Relaxed point defects in CsPbBr3 (Pnma)

Each is one defect in a periodic cell, named by the atoms that it adds and removes. Nearby atoms may have rearranged, and its site needn't be the most stable one. Unless it was free, the lattice is the bulk crystal's, which may come from another functional.

Se in place of one Br atom (Br35Cs12Pb12Se, charge -1), relaxed in r2SCAN+rVV10:
60
Lattice="8.4335 0 -7.9096 0 -11.7357 0 -8.4335 0 -15.8192" pbc="T T T"
Br -2.596 -5.438 -21.26
Br -0.05 -8.757 -20.377
Pb 0.004 -5.861 -19.778
Pb 0.236 -11.68 -19.62
Cs -3.548 -8.844 -19.534
Br -0.038 -2.937 -19.261
Br -5.82 -11.311 -18.26
Se 2.62 -11.278 -18.349
Br 2.587 -6.261 -18.305
Br -1.655 -11.301 -17.279
Br -1.623 -6.307 -17.282
Br -4.171 -2.931 -16.385
Cs 0.701 -8.835 -16.114
Pb 4.031 -0.01 -16.07
Cs -7.786 -8.817 -16.026
Pb -4.219 -11.727 -15.792
Pb -4.197 -5.852 -15.791
Cs -0.612 -2.911 -15.667
Br -4.246 -8.783 -15.219
Br 4.233 -8.814 -15.249
Br -6.798 -5.407 -14.351
Br 1.648 -5.426 -14.353
Br -6.814 -0.399 -14.391
Br 1.633 -0.45 -14.326
Br -2.539 -0.482 -13.364
Br -2.57 -5.366 -13.327
Br -0.047 -8.8 -12.531
Cs 3.644 -2.878 -12.158
Cs -4.882 -2.86 -12.039
Pb -0.002 -11.725 -11.859
Pb 0.015 -5.879 -11.885
Cs 4.856 -8.86 -11.687
Cs -3.572 -8.808 -11.635
Br 0.127 -2.946 -11.286
Br 2.531 -11.267 -10.369
Br 2.573 -6.368 -10.383
Br -1.614 -11.317 -9.415
Br 6.768 -11.29 -9.362
Br -1.616 -6.318 -9.401
Br 6.772 -6.345 -9.387
Br -4.181 -2.995 -8.454
Br 4.221 -2.943 -8.541
Cs 0.593 -8.84 -8.051
Pb -4.206 -5.912 -7.916
Pb 4.195 -5.872 -7.913
Pb 4.214 -0.012 -7.847
Cs -0.655 -2.906 -7.73
Cs 7.739 -2.893 -7.59
Br 4.134 -8.796 -7.283
Br 1.629 -5.396 -6.41
Br 1.628 -0.473 -6.389
Br -2.469 -0.398 -5.462
Br 5.805 -0.424 -5.461
Br -2.536 -5.456 -5.447
Br 0.007 -8.815 -4.455
Cs 3.587 -2.916 -4.133
Pb 0.013 -5.875 -3.92
Pb -0.038 -0.043 -3.923
Br 0.033 -2.963 -3.268
Br 2.602 -6.308 -2.457

Se in place of one Br atom (Br35Cs12Pb12Se, charge +1), relaxed in r2SCAN+rVV10:
60
Lattice="8.4335 0 -7.9096 0 -11.7357 0 -8.4335 0 -15.8192" pbc="T T T"
Br -0.378 -8.845 -20.18
Pb -0.146 -5.905 -19.767
Cs -3.974 -8.847 -19.57
Pb -0.366 -0.019 -19.481
Br -0.076 -2.961 -19.316
Br 2.544 -6.288 -18.376
Br -6.016 -11.431 -17.975
Se 2.117 -11.642 -17.873
Br -1.837 -6.197 -17.309
Br -1.987 -11.224 -17.075
Cs 0.607 -8.575 -16.231
Br -4.381 -2.887 -16.15
Cs -8.035 -8.675 -15.923
Pb -4.327 -5.855 -15.707
Cs -0.703 -3.052 -15.63
Pb -4.329 -11.726 -15.517
Br 4.321 -8.819 -15.516
Br 1.635 -0.239 -15.27
Br -4.463 -8.775 -15.158
Br 1.791 -5.444 -14.461
Br -6.96 -5.441 -14.312
Br -2.542 -5.491 -13.336
Br -2.414 -0.626 -13.331
Br 0.008 -8.812 -12.656
Br -5.908 -11.435 -12.577
Pb 0.216 -11.715 -12.13
Cs 3.997 -3.065 -12.087
Pb 0.132 -5.889 -12.005
Cs -4.833 -3.095 -11.952
Cs 4.902 -8.794 -11.788
Br 0.37 -2.919 -11.665
Cs -3.506 -8.768 -11.621
Br 2.71 -11.385 -10.585
Br 2.587 -6.38 -10.421
Br -1.295 -11.347 -9.697
Br -1.496 -6.253 -9.527
Br 6.686 -6.207 -9.479
Br 6.808 -11.365 -9.337
Br 4.047 -2.962 -8.465
Br -3.835 -2.93 -8.424
Pb -3.861 -11.722 -8.162
Pb -4.103 -5.879 -8.065
Cs 0.61 -8.767 -7.993
Cs -0.221 -2.959 -8.046
Pb 4.164 -0.01 -7.973
Pb 4.166 -5.902 -7.926
Cs 7.67 -2.967 -7.712
Br 4.223 -8.832 -7.387
Br 1.659 -5.499 -6.385
Br 1.661 -0.357 -6.375
Br -2.457 -5.668 -5.615
Br 5.773 -5.452 -5.452
Br 5.758 -0.503 -5.516
Br -2.519 -0.286 -5.54
Br 0.157 -8.811 -4.336
Pb 0.003 -5.859 -3.956
Cs 3.544 -2.94 -4.033
Pb -0.005 -0.015 -3.907
Br -0.124 -2.938 -3.424
Br 2.507 -6.171 -2.366

Se in place of one Br atom (Br35Cs12Pb12Se, atomic moments summing to 0.7 μB), relaxed in r2SCAN+rVV10:
60
Lattice="8.4335 0 -7.9096 0 -11.7357 0 -8.4335 0 -15.8192" pbc="T T T"
Br -2.569 -5.462 -21.257
Br -2.525 -0.386 -21.249
Br -0.044 -8.798 -20.33
Pb 0.002 -5.886 -19.778
Pb 0.128 -11.73 -19.634
Cs -3.609 -8.83 -19.547
Br -0.032 -2.929 -19.263
Se 2.616 -11.327 -18.286
Br 2.58 -6.259 -18.28
Br -1.656 -11.309 -17.308
Br -1.636 -6.289 -17.303
Br -4.176 -2.932 -16.365
Cs 0.649 -8.795 -16.061
Pb 4.103 -11.718 -16.017
Cs -7.826 -8.817 -16.025
Pb -4.211 -5.866 -15.807
Pb -4.246 -0.008 -15.812
Cs -0.589 -2.924 -15.638
Br -4.25 -8.804 -15.271
Br 4.25 -8.835 -15.276
Br -6.791 -5.443 -14.334
Br 1.673 -5.448 -14.339
Br -6.785 -0.393 -14.312
Br 1.718 -0.403 -14.304
Br -2.552 -5.41 -13.357
Br -2.531 -0.441 -13.402
Br -0.027 -8.811 -12.463
Cs -4.837 -2.923 -12.064
Cs 3.672 -2.893 -12.097
Pb 0.004 -11.732 -11.856
Pb 0.022 -5.877 -11.882
Cs -3.566 -8.758 -11.683
Cs 4.815 -8.823 -11.651
Br 0.102 -2.936 -11.336
Br 2.557 -6.317 -10.356
Br 2.54 -11.318 -10.317
Br -1.661 -11.344 -9.411
Br 6.748 -11.319 -9.41
Br -1.63 -6.288 -9.408
Br 6.769 -6.317 -9.39
Br 4.238 -2.934 -8.467
Br -4.178 -2.931 -8.398
Cs 0.58 -8.823 -8.054
Pb -4.195 -5.894 -7.913
Pb 4.205 -5.869 -7.898
Pb 4.234 -0.002 -7.843
Cs -0.593 -2.936 -7.749
Cs 7.788 -2.916 -7.636
Br 4.141 -8.803 -7.319
Br 1.638 -5.433 -6.397
Br 1.646 -0.454 -6.374
Br -2.568 -0.341 -5.644
Br -2.545 -5.463 -5.459
Br -0.01 -8.816 -4.444
Cs 3.629 -2.916 -4.148
Pb -0.06 -0.025 -3.971
Pb 0.007 -5.865 -3.925
Br 0.031 -2.937 -3.335
Br 2.508 -11.342 -2.463
Br 2.58 -6.289 -2.455
